Relaxed structures from a DFT study of these cases:
- Ru in place of one Ni atom in the top plane of the Ni-terminated δ-Ni2Si(100) surface; axes b < a < c
- Ru in place of one Ni atom 0.7 Å below the Ni-terminated δ-Ni2Si(100) surface; axes b < a < c
- Ru in place of one Ni atom 3.8 Å below the Ni-terminated δ-Ni2Si(100) surface; axes b < a < c
- Ru in place of one Ni atom 4.4 Å below the Ni-terminated δ-Ni2Si(100) surface; axes b < a < c

They can include metastable forms, forms that only their symmetry keeps from distorting, and reference structures, such as a clean host or a free molecule. Many lattices were held, and may come from another functional. Learned potentials proposed many of the starting structures, and made any amorphous part.

A slab (39 Ni, 1 Ru and 20 Si atoms), relaxed in rev-vdW-DF2 with the first 24 atoms held:
60
Lattice="7.9554 0 0 -3.4654 6.5672 0 0 0 25.6" pbc="T T F"
Ni 0.833 1.489 5.5
Ni -0.9 4.773 5.5
Ni 3.056 2.662 6.145
Ni 1.323 5.945 6.145
Si 6.811 0.446 6.372
Si 5.078 3.729 6.372
Si 2.833 0.446 6.732
Si 1.101 3.729 6.732
Ni -0.922 2.662 6.958
Ni -2.655 5.945 6.958
Ni 4.811 1.489 7.603
Ni 3.078 4.773 7.603
Ni 1.412 1.794 8.006
Ni -0.321 5.078 8.006
Ni 7.145 0.622 8.652
Ni 5.412 3.905 8.652
Si 3.39 2.838 8.878
Si 1.657 6.122 8.878
Si -0.588 2.838 9.238
Si -2.321 6.122 9.238
Ni 3.167 0.622 9.464
Ni 1.434 3.905 9.464
Ni 5.39 1.794 10.109
Ni 3.657 5.078 10.109
Ni 0.826 1.487 10.523
Ni -0.906 4.768 10.523
Ni 3.056 2.66 11.144
Ni 1.321 5.948 11.144
Si 6.818 0.45 11.382
Si 5.085 3.733 11.382
Si 2.831 0.445 11.754
Si 1.097 3.728 11.752
Ni -0.915 2.666 12.018
Ni -2.646 5.951 12.013
Ni 4.808 1.488 12.6
Ni 3.075 4.772 12.577
Ni 1.38 1.781 13.017
Ni -0.351 5.061 13.017
Ni 7.128 0.619 13.646
Ni 5.399 3.897 13.646
Si 3.38 2.838 13.866
Si 1.651 6.116 13.867
Si -0.66 2.802 14.344
Si -2.386 6.089 14.333
Ni 3.121 0.599 14.432
Ni 1.388 3.882 14.422
Ni 3.597 5.048 15.045
Ni 5.299 1.75 15.107
Ni 0.879 1.499 15.544
Ni -0.868 4.809 15.544
Ni 3.001 2.649 16.072
Ni 1.279 5.912 16.072
Ni -0.949 2.65 16.71
Si 1.066 3.713 16.749
Ni -2.725 5.912 16.739
Si 2.788 0.424 16.79
Si 6.695 0.398 16.86
Si 4.972 3.666 16.859
Ni 3.004 4.736 17.421
Ru 4.728 1.449 17.634

A slab (39 Ni, 1 Ru and 20 Si atoms), relaxed in rev-vdW-DF2 with the first 24 atoms held:
60
Lattice="7.9554 0 0 -3.4654 6.5672 0 0 0 25.6" pbc="T T F"
Ni 0.833 1.489 5.5
Ni -0.9 4.773 5.5
Ni 3.056 2.662 6.145
Ni 1.323 5.945 6.145
Si 6.811 0.446 6.372
Si 5.078 3.729 6.372
Si 2.833 0.446 6.732
Si 1.101 3.729 6.732
Ni -0.922 2.662 6.958
Ni -2.655 5.945 6.958
Ni 4.811 1.489 7.603
Ni 3.078 4.773 7.603
Ni 1.412 1.794 8.006
Ni -0.321 5.078 8.006
Ni 7.145 0.622 8.652
Ni 5.412 3.905 8.652
Si 3.39 2.838 8.878
Si 1.657 6.122 8.878
Si -0.588 2.838 9.238
Si -2.321 6.122 9.238
Ni 3.167 0.622 9.464
Ni 1.434 3.905 9.464
Ni 5.39 1.794 10.109
Ni 3.657 5.078 10.109
Ni 0.817 1.473 10.525
Ni -0.922 4.768 10.525
Ni 3.046 2.659 11.138
Ni 1.315 5.94 11.139
Si 6.814 0.439 11.397
Si 5.074 3.736 11.397
Si 2.82 0.44 11.751
Si 1.089 3.723 11.752
Ni -0.925 2.66 12.015
Ni -2.647 5.949 12.075
Ni 4.794 1.482 12.579
Ni 3.065 4.765 12.584
Ni 1.375 1.777 13.011
Ni -0.356 5.059 13.01
Ni 7.135 0.603 13.662
Ni 5.391 3.91 13.661
Si 3.382 2.828 13.877
Si 1.643 6.121 13.873
Si -0.666 2.798 14.329
Ni 3.109 0.592 14.422
Ni 1.392 3.883 14.406
Si -2.406 6.078 14.457
Ni 5.322 1.76 15.058
Ni 3.559 5.027 15.076
Ni 0.878 1.58 15.524
Ni -0.796 4.762 15.52
Ni 3.009 2.637 16.1
Ni 1.279 5.924 16.095
Si 1.047 3.703 16.744
Si 6.66 0.381 16.831
Si 2.858 0.457 16.781
Ni -0.981 2.636 16.764
Si 4.932 3.638 16.839
Ru -2.682 5.928 16.912
Ni 4.767 1.463 17.452
Ni 2.937 4.702 17.465

A slab (39 Ni, 1 Ru and 20 Si atoms), relaxed in rev-vdW-DF2 with the first 24 atoms held:
60
Lattice="7.9554 0 0 -3.4654 6.5672 0 0 0 25.6" pbc="T T F"
Ni 0.833 1.489 5.5
Ni -0.9 4.773 5.5
Ni 3.056 2.662 6.145
Ni 1.323 5.945 6.145
Si 6.811 0.446 6.372
Si 5.078 3.729 6.372
Si 2.833 0.446 6.732
Si 1.101 3.729 6.732
Ni -0.922 2.662 6.958
Ni -2.655 5.945 6.958
Ni 4.811 1.489 7.603
Ni 3.078 4.773 7.603
Ni 1.412 1.794 8.006
Ni -0.321 5.078 8.006
Ni 7.145 0.622 8.652
Ni 5.412 3.905 8.652
Si 3.39 2.838 8.878
Si 1.657 6.122 8.878
Si -0.588 2.838 9.238
Si -2.321 6.122 9.238
Ni 3.167 0.622 9.464
Ni 1.434 3.905 9.464
Ni 5.39 1.794 10.109
Ni 3.657 5.078 10.109
Ni 0.831 1.488 10.531
Ni -0.913 4.765 10.524
Ni 3.064 2.666 11.149
Ni 1.323 5.946 11.124
Si 6.814 0.448 11.367
Si 5.086 3.733 11.438
Si 2.831 0.449 11.746
Si 1.102 3.726 11.746
Ni -0.9 2.663 12.014
Ni -2.642 5.963 12.014
Ni 4.805 1.442 12.594
Ni 3.035 4.795 12.594
Ni 1.387 1.782 13.032
Ni -0.29 5.095 13.007
Ni 7.142 0.621 13.605
Ru 5.388 3.893 13.807
Si 3.324 2.804 13.863
Si 1.648 6.118 13.954
Si -0.596 2.77 14.374
Si -2.381 6.154 14.373
Ni 3.136 0.605 14.485
Ni 1.403 3.889 14.485
Ni 5.4 1.609 15.131
Ni 3.509 5.193 15.131
Ni 0.901 1.525 15.609
Ni -0.789 4.83 15.608
Ni 3.035 2.65 16.107
Ni 1.298 5.932 16.216
Si 5.031 3.704 16.616
Si 2.83 0.458 16.824
Ni -0.93 2.645 16.778
Si 1.11 3.719 16.824
Ni -2.673 5.947 16.778
Si 6.721 0.398 16.924
Ni 4.762 1.543 17.472
Ni 3.096 4.701 17.471

A slab (39 Ni, 1 Ru and 20 Si atoms), relaxed in rev-vdW-DF2 with the first 24 atoms held:
60
Lattice="7.9554 0 0 -3.4654 6.5672 0 0 0 25.6" pbc="T T F"
Ni 0.833 1.489 5.5
Ni -0.9 4.773 5.5
Ni 3.056 2.662 6.145
Ni 1.323 5.945 6.145
Si 6.811 0.446 6.372
Si 5.078 3.729 6.372
Si 2.833 0.446 6.732
Si 1.101 3.729 6.732
Ni -0.922 2.662 6.958
Ni -2.655 5.945 6.958
Ni 4.811 1.489 7.603
Ni 3.078 4.773 7.603
Ni 1.412 1.794 8.006
Ni -0.321 5.078 8.006
Ni 7.145 0.622 8.652
Ni 5.412 3.905 8.652
Si 3.39 2.838 8.878
Si 1.657 6.122 8.878
Si -0.588 2.838 9.238
Si -2.321 6.122 9.238
Ni 3.167 0.622 9.464
Ni 1.434 3.905 9.464
Ni 5.39 1.794 10.109
Ni 3.657 5.078 10.109
Ni 0.824 1.484 10.543
Ni -0.93 4.756 10.527
Ni 3.059 2.664 11.148
Ni 1.339 5.954 11.104
Si 6.801 0.441 11.418
Si 5.072 3.726 11.439
Si 2.816 0.451 11.723
Si 1.095 3.713 11.724
Ni -0.931 2.648 12.029
Ni -2.672 5.946 12.029
Ni 4.778 1.459 12.627
Ni 3.034 4.765 12.628
Ni 1.428 1.804 13.059
Ru -0.292 5.095 13.092
Ni 7.167 0.636 13.669
Ni 5.395 3.899 13.709
Si 3.405 2.847 13.964
Si 1.697 6.145 14.031
Si -0.611 2.836 14.362
Si -2.338 6.108 14.361
Ni 3.139 0.656 14.612
Ni 1.447 3.866 14.611
Ni 5.386 1.762 15.111
Ni 3.625 5.099 15.111
Ni 0.871 1.512 15.614
Ni -0.866 4.793 15.69
Ni 3.032 2.652 16.198
Ni 1.261 5.916 16.24
Ni -0.948 2.63 16.814
Ni -2.699 5.946 16.814
Si 6.702 0.392 16.861
Si 2.793 0.459 16.901
Si 1.087 3.693 16.9
Si 5.003 3.692 16.856
Ni 4.765 1.483 17.494
Ni 3.045 4.742 17.494
